Relaxed crystal structures

(C4H14N2)(ClO4)2 (C2/m), relaxed in r2SCAN+D4:
{"group": "C2/m", "cell": {"a": 19.042, "b": 5.57, "c": 5.255, "beta": 97.7}, "sites": [["C", "4i", 0.0399, 0, 0.4968], ["C", "4i", 0.0791, 0, 0.7671], ["H", "4i", 0.183, 0, 0.949], ["H", "8j", 0.0545, 0.1584, 0.3934], ["H", "8j", 0.0668, 0.1596, 0.8724], ["H", "8j", 0.1732, 0.1503, 0.6766], ["O", "4i", 0.3487, 0, 0.438], ["O", "4i", 0.4096, 0, 0.8622], ["O", "8j", 0.1984, 0.2868, 0.2347], ["N", "4i", 0.1574, 0, 0.7655], ["Cl", "4i", 0.3406, 0, 0.7105]]}

CNCl (Pmmn), relaxed in revPBE+D3:
{"group": "Pmmn", "origin": 2, "cell": {"a": 5.587, "b": 3.851, "c": 5.746}, "sites": [["Cl", "2a", 0.25, 0.25, 0.1549], ["C", "2a", 0.25, 0.25, 0.4376], ["N", "2a", 0.25, 0.25, 0.6409]]}

C3NCl (P21/m), relaxed in r2SCAN+D4:
{"group": "P2_1/m", "cell": {"a": 3.728, "b": 6.141, "c": 8.221, "beta": 110.79}, "sites": [["Cl", "2e", 0.2781, 0.25, 1.0909], ["C", "2e", 0.284, 0.25, 0.2865], ["C", "2e", 0.2864, 0.25, 0.4343], ["C", "2e", 0.2849, 0.25, 0.5984], ["N", "2e", 0.2808, 0.25, 0.7391]]}

CNCl (R-3m), relaxed in r2SCAN+D4:
{"group": "R-3m", "cell": {"a": 5.984, "c": 11.261}, "sites": [["C", "6c", 0, 0, 0.0608], ["N", "6c", 0, 0, 0.1633], ["Cl", "6c", 0, 0, 0.4111]]}

CNCl (Immm), relaxed in r2SCAN+D4:
{"group": "Immm", "cell": {"a": 3.903, "b": 6.16, "c": 11.331}, "sites": [["C", "4i", 0, 0, 0.0604], ["N", "4i", 0, 0, 0.1623], ["Cl", "4i", 0, 0, 0.4113]]}

CNCl (R3m), relaxed in r2SCAN+D4:
{"group": "R3m", "cell": {"a": 6.023, "c": 5.639}, "sites": [["Cl", "3a", 0, 0, 0], ["C", "3a", 0, 0, 0.2859], ["N", "3a", 0, 0, 0.4913]]}

(CNBr)(CNCl) (Pmmn), relaxed in r2SCAN+D4:
{"group": "Pmmn", "origin": 2, "cell": {"a": 5.533, "b": 3.973, "c": 11.443}, "sites": [["Cl", "2a", 0.25, 0.25, 0.3277], ["C", "2a", 0.25, 0.25, 0.4684], ["N", "2a", 0.25, 0.25, 0.5697], ["Br", "2a", 0.25, 0.25, 0.8196], ["C", "2a", 0.25, 0.25, 0.9749], ["N", "2a", 0.25, 0.25, 0.0762]]}
